Relaxed structures from a DFT study of these cases:
- (cyclopentadienyl)trimethoxohafnium adsorbed on a full inhibitor layer of (dimethylamino)trimethylsilane (bound by SiMe3(NMe2) → SiC5H14N* + ½ H2; 1.9 per nm²) on bare Ru(0001)
- the reaction HfCp(OMe)3 → Hf(C5H5)(OMe)2* + OMe* (HfCp(OMe)3 = (cyclopentadienyl)trimethoxohafnium) at a full inhibitor layer of (dimethylamino)trimethylsilane (bound by SiMe3(NMe2) → SiC5H14N* + ½ H2; 1.9 per nm²) on bare Ru(0001)
- the reaction HfCp(OMe)3 → C8H13HfO3* + H* (by C-H scission; HfCp(OMe)3 = (cyclopentadienyl)trimethoxohafnium) at a full inhibitor layer of (dimethylamino)trimethylsilane (bound by SiMe3(NMe2) → SiC5H14N* + ½ H2; 1.9 per nm²) on bare Ru(0001)
- the reaction [C5H14NSi]* + HfCp(OMe)3 → OMe* + [C5H14NSi]Hf(C5H5)(OMe)2* (HfCp(OMe)3 = (cyclopentadienyl)trimethoxohafnium) at a full inhibitor layer of (dimethylamino)trimethylsilane (bound by SiMe3(NMe2) → SiC5H14N* + ½ H2; 1.9 per nm²) on bare Ru(0001)
- (cyclopentadienyl)trimethoxohafnium adsorbed on a full inhibitor layer of (dimethylamino)trimethylsilane (bound by SiMe3(NMe2) → SiC5H14N* + ½ H2; 1.9 per nm²), less one molecule per cell, on bare Ru(0001)
- the reaction HfCp(OMe)3 → C8H13HfO3* + H* (by C-H scission; HfCp(OMe)3 = (cyclopentadienyl)trimethoxohafnium) at a full inhibitor layer of (dimethylamino)trimethylsilane (bound by SiMe3(NMe2) → SiC5H14N* + ½ H2; 1.9 per nm²), less one molecule per cell, on bare Ru(0001)

They can include metastable forms and reference structures, such as a clean host or a free molecule. Learned potentials proposed many of the starting structures, and made any amorphous part.

A slab (C15H42N3Ru100Si3), relaxed in r2SCAN+rVV10 with the first 50 atoms held:
163
Lattice="13.485 0 0 -6.7425 11.6784 0 0 0 25" pbc="T T F"
Ru 0 1.557 6
Ru 2.697 1.557 6
Ru 5.394 1.557 6
Ru 8.091 1.557 6
Ru 10.788 1.557 6
Ru -1.349 3.893 6
Ru 1.348 3.893 6
Ru 4.045 3.893 6
Ru 6.742 3.893 6
Ru 9.439 3.893 6
Ru -2.697 6.229 6
Ru 0 6.229 6
Ru 2.697 6.229 6
Ru 5.394 6.229 6
Ru 8.091 6.229 6
Ru -4.046 8.564 6
Ru -1.349 8.564 6
Ru 1.348 8.564 6
Ru 4.045 8.564 6
Ru 6.742 8.564 6
Ru -5.394 10.9 6
Ru -2.697 10.9 6
Ru 0 10.9 6
Ru 2.697 10.9 6
Ru 5.394 10.9 6
Ru 1.348 0.779 8.126
Ru 4.045 0.779 8.126
Ru 6.742 0.779 8.126
Ru 9.439 0.779 8.126
Ru 12.136 0.779 8.126
Ru 0 3.114 8.126
Ru 2.697 3.114 8.126
Ru 5.394 3.114 8.126
Ru 8.091 3.114 8.126
Ru 10.788 3.114 8.126
Ru -1.349 5.45 8.126
Ru 1.348 5.45 8.126
Ru 4.045 5.45 8.126
Ru 6.742 5.45 8.126
Ru 9.439 5.45 8.126
Ru -2.697 7.786 8.126
Ru 0 7.786 8.126
Ru 2.697 7.786 8.126
Ru 5.394 7.786 8.126
Ru 8.091 7.786 8.126
Ru -4.046 10.121 8.126
Ru -1.349 10.121 8.126
Ru 1.348 10.121 8.126
Ru 4.045 10.121 8.126
Ru 6.742 10.121 8.126
Ru 0.006 1.559 10.245
Ru 5.398 1.569 10.243
Ru -1.347 3.893 10.242
Ru 1.348 3.893 10.247
Ru 4.045 3.894 10.247
Ru 9.442 3.892 10.249
Ru -2.688 6.223 10.248
Ru -1.34 8.559 10.239
Ru 4.043 8.565 10.248
Ru 6.734 8.569 10.239
Ru -5.393 10.917 10.225
Ru 2.689 1.561 10.254
Ru 8.1 1.557 10.251
Ru 10.785 1.559 10.259
Ru 6.741 3.9 10.251
Ru 0.004 6.231 10.257
Ru 2.699 6.228 10.256
Ru 5.404 6.232 10.264
Ru 8.075 6.231 10.254
Ru -4.055 8.568 10.254
Ru 1.342 8.565 10.263
Ru -2.691 10.883 10.257
Ru 0.01 10.885 10.256
Ru 2.691 10.894 10.26
Ru 5.39 10.901 10.262
Ru 4.066 0.786 12.289
Ru 6.725 0.795 12.298
Ru 9.462 0.801 12.294
Ru 12.104 0.795 12.311
Ru 0.002 3.13 12.292
Ru 2.69 3.124 12.302
Ru 5.36 3.126 12.277
Ru 8.115 3.093 12.287
Ru 10.791 3.118 12.293
Ru -1.308 5.434 12.3
Ru 4.027 5.448 12.294
Ru 1.349 5.451 12.306
Ru 9.47 5.466 12.301
Ru 8.128 7.73 12.331
Ru -2.684 7.8 12.29
Ru -0.003 7.76 12.299
Ru 2.716 7.767 12.296
Ru 5.379 7.804 12.296
Ru -4.067 10.135 12.321
Ru 4.069 10.101 12.29
Ru 6.748 10.134 12.323
Ru -1.33 10.165 12.339
Ru 1.349 0.774 12.361
Ru 6.711 5.416 12.409
Ru 1.381 10.094 12.406
C -5.362 11.09 14.02
C 9.127 6.911 14.077
C -1.149 11.489 14.055
H 6.348 0.686 14.173
H 9.578 5.845 14.177
H -4.454 10.396 14.21
H 7.223 10.414 14.238
H 4.669 0.253 14.488
H 11.931 1.019 14.528
H -3.548 7.525 14.519
H 6.785 3.153 14.721
N 6.76 5.263 14.722
N 1.379 10.123 14.734
H 8.63 0.511 14.842
H 8.396 3.897 14.775
H 3.26 11.073 14.78
H 4.839 4.415 14.942
H -1.041 7.971 14.916
H 5.888 8.326 14.88
H 2.969 8.75 14.93
H 1.714 2.832 15.021
H 4.858 6.182 14.966
H 1.363 8.007 14.959
H -0.581 2.414 15.059
C 7.367 3.981 15.143
H 3.245 1.996 15.192
C 2.257 11.221 15.196
C 5.394 5.291 15.295
Si 7.741 6.673 15.302
C 1.941 8.87 15.291
Si -0.334 10.358 15.299
C 12.375 1.533 15.428
Si 1.381 0.427 15.645
C 2.24 2.081 15.619
C 6.595 8.087 15.681
C -1.151 8.731 15.694
H -2.224 8.919 15.813
H 7.199 8.981 15.844
H 11.514 1.867 16.022
H 5.259 10.607 16.069
N -0.253 0.666 16.188
H 7.371 3.884 16.237
H 2.33 11.24 16.291
H 5.428 5.264 16.395
H 1.958 8.903 16.391
H 2.329 2.449 16.647
H 6.041 7.889 16.603
H -0.775 8.332 16.641
H -3.403 11.005 16.618
H 6.852 0.621 16.838
C 5.742 11.265 16.808
H 9.276 5.439 16.866
C -4.453 11.067 16.918
C -0.256 11.276 16.942
C 8.517 6.219 16.955
H -4.82 10.043 17.012
H 11.697 0.004 17.447
H 9.013 7.109 17.355
H 6.393 10.654 17.434
H -1.261 11.327 17.368
H 7.78 5.9 17.697
H 0.375 10.763 17.675
H -4.486 11.536 17.905

A slab (C18H42HfN2O3Ru100Si2), relaxed in r2SCAN+rVV10 with the first 50 atoms held:
168
Lattice="13.485 0 0 -6.7425 11.6784 0 0 0 25" pbc="T T F"
Ru 0 1.557 6
Ru 2.697 1.557 6
Ru 5.394 1.557 6
Ru 8.091 1.557 6
Ru 10.788 1.557 6
Ru -1.349 3.893 6
Ru 1.348 3.893 6
Ru 4.045 3.893 6
Ru 6.742 3.893 6
Ru 9.439 3.893 6
Ru -2.697 6.229 6
Ru 0 6.229 6
Ru 2.697 6.229 6
Ru 5.394 6.229 6
Ru 8.091 6.229 6
Ru -4.046 8.564 6
Ru -1.349 8.564 6
Ru 1.348 8.564 6
Ru 4.045 8.564 6
Ru 6.742 8.564 6
Ru -5.394 10.9 6
Ru -2.697 10.9 6
Ru 0 10.9 6
Ru 2.697 10.9 6
Ru 5.394 10.9 6
Ru 1.348 0.779 8.126
Ru 4.045 0.779 8.126
Ru 6.742 0.779 8.126
Ru 9.439 0.779 8.126
Ru 12.136 0.779 8.126
Ru 0 3.114 8.126
Ru 2.697 3.114 8.126
Ru 5.394 3.114 8.126
Ru 8.091 3.114 8.126
Ru 10.788 3.114 8.126
Ru -1.349 5.45 8.126
Ru 1.348 5.45 8.126
Ru 4.045 5.45 8.126
Ru 6.742 5.45 8.126
Ru 9.439 5.45 8.126
Ru -2.697 7.786 8.126
Ru 0 7.786 8.126
Ru 2.697 7.786 8.126
Ru 5.394 7.786 8.126
Ru 8.091 7.786 8.126
Ru -4.046 10.121 8.126
Ru -1.349 10.121 8.126
Ru 1.348 10.121 8.126
Ru 4.045 10.121 8.126
Ru 6.742 10.121 8.126
Ru 0.004 1.572 10.246
Ru 5.393 1.554 10.248
Ru 8.088 1.555 10.241
Ru 6.735 3.881 10.198
Ru 8.095 6.239 10.227
Ru -1.348 8.558 10.239
Ru 4.037 8.564 10.248
Ru -2.686 10.89 10.248
Ru 5.388 10.898 10.249
Ru 2.698 1.57 10.251
Ru 10.782 1.559 10.252
Ru -1.34 3.892 10.257
Ru 1.345 3.89 10.263
Ru 4.047 3.907 10.27
Ru 9.441 3.894 10.252
Ru -2.696 6.228 10.255
Ru 0.005 6.222 10.256
Ru 2.701 6.225 10.271
Ru 5.386 6.241 10.258
Ru -4.048 8.562 10.258
Ru 1.348 8.573 10.27
Ru 6.74 8.557 10.286
Ru -5.396 10.915 10.258
Ru 0.006 10.888 10.251
Ru 2.688 10.893 10.257
Ru 6.781 5.375 12.243
Ru 1.337 0.758 12.321
Ru 4.054 0.782 12.28
Ru 6.736 0.828 12.272
Ru 9.454 0.798 12.288
Ru 12.099 0.762 12.267
Ru 2.715 3.118 12.311
Ru 5.414 3.099 12.285
Ru 8.089 3.114 12.295
Ru 10.751 3.131 12.29
Ru 9.446 5.433 12.294
Ru -1.36 5.465 12.295
Ru 1.337 5.472 12.293
Ru -2.685 7.748 12.289
Ru -0.007 7.756 12.304
Ru 2.675 7.785 12.292
Ru -4.053 10.127 12.278
Ru -1.382 10.141 12.333
Ru 6.75 10.144 12.29
Ru 4.04 10.153 12.282
Ru -0.018 3.104 12.406
Ru 4.056 5.459 12.391
Ru 8.11 7.752 12.369
Ru 5.367 7.855 12.38
Ru 1.338 10.149 12.401
C 1.149 0.232 14.383
C -1.712 10.541 14.409
O 4.345 5.551 14.514
O 8.043 7.461 14.493
H 9.147 0.48 14.631
H 2.989 3.406 14.557
H 0.128 7.411 14.593
O 5.41 7.916 14.581
H -6.48 11.315 14.636
N -0.163 2.955 14.699
H 11.202 3.064 14.66
Hf 6.417 6.096 14.693
N 1.275 10.363 14.698
H -1.776 11.615 14.656
H 7.391 0.718 14.778
H 11.854 1.412 14.768
H 2.42 6.214 14.846
H -2.637 10.078 14.776
H -4.716 11.36 14.758
H -0.833 4.941 14.933
H -3.424 7.667 14.863
H 2.325 8.543 14.919
H 3.327 9.997 14.889
H 5.299 9.954 14.867
H 7.955 3.258 15.039
H 0.924 4.745 14.988
C 8.229 0.089 15.1
C 11.997 2.445 15.107
H -4.419 9.105 15.192
Si 1.118 1.818 15.319
H 3.554 1.905 15.288
C -0.021 4.299 15.294
C -4.4 8.009 15.251
C 5.748 9.064 15.325
C 2.388 9.578 15.256
C 2.774 2.671 15.351
C 3.355 6.034 15.393
H 6.83 9.216 15.366
Si -0.321 9.798 15.364
C -0.273 7.934 15.478
H -1.282 7.545 15.637
C 7.53 3.994 15.71
H 3.662 6.982 15.848
H 5.42 3.324 15.916
H 9.229 5.385 16.022
H 8.343 0.178 16.188
H 11.879 2.485 16.199
C 6.201 4.018 16.189
C 8.205 5.116 16.237
H 3.162 5.306 16.189
H 2.904 3.207 16.297
H 0.346 7.631 16.33
H 9.003 7.717 16.304
H 5.363 8.964 16.349
H -0.071 4.256 16.393
H 2.396 9.61 16.356
C 6.058 5.146 17.029
C 0.696 1.464 17.123
C 7.296 5.83 17.057
H -0.178 0.819 17.23
C -0.408 10.387 17.152
H -0.568 11.464 17.234
H 1.546 0.933 17.563
H 5.161 5.443 17.552
H 7.505 6.73 17.617
H -1.265 9.895 17.624
H 0.533 2.363 17.725
H 0.474 10.126 17.744

A slab (C18H42HfN2O3Ru100Si2), relaxed in r2SCAN+rVV10 with the first 50 atoms held:
168
Lattice="13.485 0 0 -6.7425 11.6784 0 0 0 25" pbc="T T F"
Ru 0 1.557 6
Ru 2.697 1.557 6
Ru 5.394 1.557 6
Ru 8.091 1.557 6
Ru 10.788 1.557 6
Ru -1.349 3.893 6
Ru 1.348 3.893 6
Ru 4.045 3.893 6
Ru 6.742 3.893 6
Ru 9.439 3.893 6
Ru -2.697 6.229 6
Ru 0 6.229 6
Ru 2.697 6.229 6
Ru 5.394 6.229 6
Ru 8.091 6.229 6
Ru -4.046 8.564 6
Ru -1.349 8.564 6
Ru 1.348 8.564 6
Ru 4.045 8.564 6
Ru 6.742 8.564 6
Ru -5.394 10.9 6
Ru -2.697 10.9 6
Ru 0 10.9 6
Ru 2.697 10.9 6
Ru 5.394 10.9 6
Ru 1.348 0.779 8.126
Ru 4.045 0.779 8.126
Ru 6.742 0.779 8.126
Ru 9.439 0.779 8.126
Ru 12.136 0.779 8.126
Ru 0 3.114 8.126
Ru 2.697 3.114 8.126
Ru 5.394 3.114 8.126
Ru 8.091 3.114 8.126
Ru 10.788 3.114 8.126
Ru -1.349 5.45 8.126
Ru 1.348 5.45 8.126
Ru 4.045 5.45 8.126
Ru 6.742 5.45 8.126
Ru 9.439 5.45 8.126
Ru -2.697 7.786 8.126
Ru 0 7.786 8.126
Ru 2.697 7.786 8.126
Ru 5.394 7.786 8.126
Ru 8.091 7.786 8.126
Ru -4.046 10.121 8.126
Ru -1.349 10.121 8.126
Ru 1.348 10.121 8.126
Ru 4.045 10.121 8.126
Ru 6.742 10.121 8.126
Ru 0.006 1.573 10.249
Ru 2.696 1.571 10.241
Ru 5.389 1.559 10.249
Ru 8.097 1.553 10.245
Ru 6.734 3.877 10.192
Ru 8.099 6.238 10.229
Ru -1.349 8.559 10.231
Ru 0.005 10.887 10.248
Ru 5.387 10.891 10.239
Ru 10.778 1.56 10.25
Ru -1.34 3.888 10.257
Ru 1.345 3.887 10.265
Ru 4.041 3.901 10.268
Ru 9.439 3.895 10.258
Ru -2.696 6.228 10.251
Ru 0.003 6.226 10.252
Ru 2.702 6.222 10.271
Ru 5.384 6.241 10.257
Ru 6.741 8.55 10.284
Ru -4.051 8.565 10.255
Ru 1.341 8.573 10.27
Ru 4.041 8.566 10.252
Ru -5.383 10.91 10.253
Ru -2.697 10.887 10.255
Ru 2.688 10.898 10.256
Ru 6.787 5.373 12.239
Ru 12.129 0.743 12.287
Ru 1.309 0.779 12.331
Ru 4.031 0.767 12.3
Ru 6.72 0.803 12.296
Ru 9.442 0.804 12.294
Ru 2.705 3.108 12.298
Ru 5.39 3.13 12.283
Ru 8.096 3.119 12.295
Ru 10.748 3.131 12.294
Ru 9.451 5.435 12.293
Ru -1.356 5.485 12.295
Ru 1.333 5.469 12.296
Ru -2.681 7.782 12.294
Ru -0.023 7.761 12.295
Ru 2.67 7.787 12.29
Ru -4.035 10.104 12.293
Ru 4.022 10.128 12.274
Ru 6.773 10.143 12.291
Ru -1.356 10.166 12.344
Ru -0.018 3.142 12.417
Ru 4.053 5.438 12.387
Ru 5.36 7.846 12.379
Ru 8.104 7.761 12.371
Ru 1.372 10.111 12.41
C 0.09 0.226 14.025
C -1.184 11.525 14.033
H 12.43 0.392 14.145
H 6.308 0.735 14.145
H 6.963 10.884 14.443
H 4.631 0.298 14.457
O 4.397 5.455 14.496
O 7.962 7.578 14.501
O 5.323 7.856 14.585
N -0.207 3.038 14.749
Hf 6.434 6.1 14.686
N 1.346 10.196 14.749
H 11.302 2.237 14.803
H -2.082 4.006 14.761
H 2.888 8.757 14.839
H 3.228 11.15 14.771
H 8.599 0.578 14.878
H 2.954 2.3 14.902
H 2.473 6.055 14.922
H 7.986 3.28 15.049
H 1.507 4.215 15.024
H -0.01 5.121 15.006
H -3.511 7.558 14.962
H -1.159 8.095 15.016
H 1.258 8.093 14.983
H -4.289 9.15 14.993
H 4.975 9.847 14.971
C -1.623 3.099 15.176
C -4.44 8.084 15.229
C 2.235 11.284 15.211
Si 0.589 1.5 15.287
C 0.473 4.2 15.349
C 1.896 8.928 15.271
Si -0.359 10.459 15.323
C 3.412 5.821 15.433
C 5.484 8.98 15.41
H 6.543 9.232 15.547
C 2.392 1.776 15.682
C 7.569 4.023 15.719
H 2.857 0.792 15.807
C -1.14 8.843 15.812
H 5.47 3.336 15.987
H 9.265 5.438 15.975
H 3.712 6.713 15.996
H 3.243 4.999 16.141
H -2.174 9.051 16.099
C 6.252 4.043 16.228
C 8.248 5.161 16.213
H -1.705 3.135 16.27
H 8.874 7.98 16.308
H 2.326 11.287 16.305
H 0.43 4.165 16.45
H 5.041 8.782 16.396
H 1.993 8.957 16.368
H 2.495 2.316 16.629
H -0.634 8.43 16.69
H 12.253 0.703 16.826
H 6.834 0.797 16.767
C -0.181 0.983 16.926
C -0.295 11.464 16.912
C 7.352 5.876 17.044
C 6.119 5.183 17.054
H 0.358 0.105 17.296
H -1.316 11.559 17.295
H 5.233 5.479 17.595
H 7.565 6.785 17.587
H -0.106 1.755 17.697
H 0.298 10.981 17.694

A slab (C10H28N2Ru100Si2), relaxed in r2SCAN+rVV10 with the first 50 atoms held:
142
Lattice="13.485 0 0 -6.7425 11.6784 0 0 0 25" pbc="T T F"
Ru 0 1.557 6
Ru 2.697 1.557 6
Ru 5.394 1.557 6
Ru 8.091 1.557 6
Ru 10.788 1.557 6
Ru -1.349 3.893 6
Ru 1.348 3.893 6
Ru 4.045 3.893 6
Ru 6.742 3.893 6
Ru 9.439 3.893 6
Ru -2.697 6.229 6
Ru 0 6.229 6
Ru 2.697 6.229 6
Ru 5.394 6.229 6
Ru 8.091 6.229 6
Ru -4.046 8.564 6
Ru -1.349 8.564 6
Ru 1.348 8.564 6
Ru 4.045 8.564 6
Ru 6.742 8.564 6
Ru -5.394 10.9 6
Ru -2.697 10.9 6
Ru 0 10.9 6
Ru 2.697 10.9 6
Ru 5.394 10.9 6
Ru 1.348 0.779 8.126
Ru 4.045 0.779 8.126
Ru 6.742 0.779 8.126
Ru 9.439 0.779 8.126
Ru 12.136 0.779 8.126
Ru 0 3.114 8.126
Ru 2.697 3.114 8.126
Ru 5.394 3.114 8.126
Ru 8.091 3.114 8.126
Ru 10.788 3.114 8.126
Ru -1.349 5.45 8.126
Ru 1.348 5.45 8.126
Ru 4.045 5.45 8.126
Ru 6.742 5.45 8.126
Ru 9.439 5.45 8.126
Ru -2.697 7.786 8.126
Ru 0 7.786 8.126
Ru 2.697 7.786 8.126
Ru 5.394 7.786 8.126
Ru 8.091 7.786 8.126
Ru -4.046 10.121 8.126
Ru -1.349 10.121 8.126
Ru 1.348 10.121 8.126
Ru 4.045 10.121 8.126
Ru 6.742 10.121 8.126
Ru 2.695 1.565 10.24
Ru 5.396 1.568 10.246
Ru 8.094 1.559 10.246
Ru 6.741 3.893 10.248
Ru -0.002 6.226 10.249
Ru -1.346 8.559 10.225
Ru 4.046 8.566 10.248
Ru -2.697 10.888 10.249
Ru 0.008 10.888 10.249
Ru 5.386 10.892 10.245
Ru 0.005 1.569 10.252
Ru 10.776 1.561 10.252
Ru -1.34 3.888 10.259
Ru 1.348 3.888 10.263
Ru 4.045 3.894 10.256
Ru 9.437 3.897 10.261
Ru -2.7 6.226 10.252
Ru 2.696 6.228 10.257
Ru 5.394 6.231 10.251
Ru 8.092 6.23 10.252
Ru -4.049 8.565 10.251
Ru 1.341 8.571 10.261
Ru 6.741 8.558 10.259
Ru -5.385 10.909 10.256
Ru 2.689 10.895 10.257
Ru 12.125 0.748 12.294
Ru 1.3 0.761 12.336
Ru 4.039 0.767 12.299
Ru 6.72 0.797 12.299
Ru 9.441 0.803 12.295
Ru 2.722 3.12 12.295
Ru 8.098 3.127 12.304
Ru 10.751 3.125 12.298
Ru 5.382 3.154 12.301
Ru 4.047 5.449 12.306
Ru 6.743 5.442 12.305
Ru -1.362 5.481 12.291
Ru 1.355 5.471 12.295
Ru 9.439 5.457 12.304
Ru -2.704 7.786 12.299
Ru -0.019 7.762 12.29
Ru 2.711 7.767 12.295
Ru 5.387 7.778 12.307
Ru 8.098 7.782 12.305
Ru -4.044 10.08 12.301
Ru 4.045 10.092 12.287
Ru 6.76 10.11 12.319
Ru -1.354 10.166 12.331
Ru 0.011 3.146 12.407
Ru 1.376 10.096 12.413
C 0.05 0.232 14.036
C -1.179 11.503 14.031
H 12.396 0.45 14.154
H 6.33 0.685 14.174
H 4.644 0.269 14.47
H 6.872 10.886 14.472
N 0.001 3.116 14.724
N 1.331 10.114 14.729
H 11.423 2.595 14.835
H -1.725 4.334 14.808
H -1.033 7.921 14.83
H 3.204 11.078 14.835
H 8.563 0.507 14.865
H 3.05 2.025 14.939
H 0.466 5.167 14.91
H 1.334 7.998 14.936
H 1.877 4.098 14.952
H 2.933 8.756 14.955
C -1.38 3.371 15.199
C 2.188 11.218 15.222
Si 0.615 1.495 15.291
C 0.842 4.204 15.277
C 1.895 8.864 15.29
Si -0.401 10.326 15.263
C -1.211 8.681 15.596
H -2.295 8.832 15.633
C 2.429 1.559 15.708
H 2.771 0.525 15.823
H -1.424 3.402 16.295
H 2.227 11.229 16.319
H 0.8 4.212 16.377
H 1.884 8.887 16.389
H -0.889 8.291 16.568
H 2.591 2.075 16.659
H 12.165 0.94 16.801
H 6.712 0.556 16.863
C -0.244 1.09 16.913
C -0.388 11.205 16.925
H 0.179 0.157 17.297
H -1.417 11.237 17.297
H -0.085 1.856 17.678
H 0.208 10.678 17.675

A slab (C10H28N2Ru100Si2), relaxed in r2SCAN+rVV10 with the first 50 atoms held:
142
Lattice="13.485 0 0 -6.7425 11.6784 0 0 0 25" pbc="T T F"
Ru 0 1.557 6
Ru 2.697 1.557 6
Ru 5.394 1.557 6
Ru 8.091 1.557 6
Ru 10.788 1.557 6
Ru -1.349 3.893 6
Ru 1.348 3.893 6
Ru 4.045 3.893 6
Ru 6.742 3.893 6
Ru 9.439 3.893 6
Ru -2.697 6.229 6
Ru 0 6.229 6
Ru 2.697 6.229 6
Ru 5.394 6.229 6
Ru 8.091 6.229 6
Ru -4.046 8.564 6
Ru -1.349 8.564 6
Ru 1.348 8.564 6
Ru 4.045 8.564 6
Ru 6.742 8.564 6
Ru -5.394 10.9 6
Ru -2.697 10.9 6
Ru 0 10.9 6
Ru 2.697 10.9 6
Ru 5.394 10.9 6
Ru 1.348 0.779 8.126
Ru 4.045 0.779 8.126
Ru 6.742 0.779 8.126
Ru 9.439 0.779 8.126
Ru 12.136 0.779 8.126
Ru 0 3.114 8.126
Ru 2.697 3.114 8.126
Ru 5.394 3.114 8.126
Ru 8.091 3.114 8.126
Ru 10.788 3.114 8.126
Ru -1.349 5.45 8.126
Ru 1.348 5.45 8.126
Ru 4.045 5.45 8.126
Ru 6.742 5.45 8.126
Ru 9.439 5.45 8.126
Ru -2.697 7.786 8.126
Ru 0 7.786 8.126
Ru 2.697 7.786 8.126
Ru 5.394 7.786 8.126
Ru 8.091 7.786 8.126
Ru -4.046 10.121 8.126
Ru -1.349 10.121 8.126
Ru 1.348 10.121 8.126
Ru 4.045 10.121 8.126
Ru 6.742 10.121 8.126
Ru 2.695 1.565 10.24
Ru 5.396 1.568 10.246
Ru 8.094 1.558 10.247
Ru 6.741 3.893 10.247
Ru -1.346 8.559 10.224
Ru 4.046 8.566 10.248
Ru -2.697 10.887 10.249
Ru 0.009 10.888 10.25
Ru 5.386 10.891 10.246
Ru 0.006 1.569 10.252
Ru 10.776 1.562 10.252
Ru -1.341 3.888 10.259
Ru 1.347 3.888 10.264
Ru 4.045 3.894 10.256
Ru 9.437 3.897 10.261
Ru -2.7 6.225 10.252
Ru -0.001 6.228 10.25
Ru 2.696 6.228 10.258
Ru 5.394 6.231 10.251
Ru 8.092 6.231 10.251
Ru -4.049 8.565 10.25
Ru 1.341 8.571 10.261
Ru 6.741 8.558 10.259
Ru -5.385 10.908 10.258
Ru 2.689 10.895 10.256
Ru 12.125 0.749 12.294
Ru 1.3 0.762 12.337
Ru 4.038 0.767 12.299
Ru 6.718 0.797 12.301
Ru 9.443 0.804 12.294
Ru 2.722 3.121 12.296
Ru 8.099 3.126 12.303
Ru 10.75 3.125 12.298
Ru 5.383 3.153 12.301
Ru 4.047 5.449 12.306
Ru 6.743 5.443 12.305
Ru -1.361 5.48 12.29
Ru 1.355 5.47 12.295
Ru 9.439 5.458 12.304
Ru -2.706 7.787 12.297
Ru -0.02 7.764 12.291
Ru 2.711 7.767 12.295
Ru 5.387 7.778 12.307
Ru 8.098 7.782 12.305
Ru -4.043 10.081 12.302
Ru 4.045 10.092 12.287
Ru 6.761 10.112 12.321
Ru -1.353 10.166 12.33
Ru 0.011 3.145 12.406
Ru 1.38 10.097 12.415
C 0.042 0.226 14.033
C -1.174 11.493 14.032
H 12.388 0.446 14.153
H 6.336 0.673 14.179
H 4.651 0.255 14.477
H 6.859 10.879 14.469
N 0.003 3.112 14.723
N 1.352 10.137 14.728
H 11.42 2.603 14.829
H -1.716 4.339 14.812
H -0.886 7.872 14.789
H 3.19 11.168 14.832
H 8.511 0.547 14.861
H 3.048 2.011 14.933
H 0.483 5.16 14.901
H 1.44 8.022 14.943
H 1.885 4.08 14.952
H 3.005 8.848 14.981
C -1.377 3.372 15.198
Si -0.387 10.301 15.247
C 2.17 11.272 15.218
Si 0.611 1.488 15.289
C 0.851 4.196 15.274
C 1.959 8.911 15.3
C -1.158 8.627 15.533
H -2.247 8.725 15.473
C 2.426 1.548 15.702
H 2.763 0.511 15.815
H -1.421 3.397 16.294
H 2.208 11.285 16.315
H 0.806 4.209 16.373
H 1.932 8.938 16.399
H -0.898 8.255 16.53
H 2.591 2.06 16.654
H 12.165 0.933 16.802
H 6.667 0.504 16.889
C -0.245 1.086 16.913
C -0.412 11.144 16.927
H 0.182 0.156 17.299
H -1.445 11.149 17.289
H -0.087 1.855 17.674
H 0.187 10.615 17.673
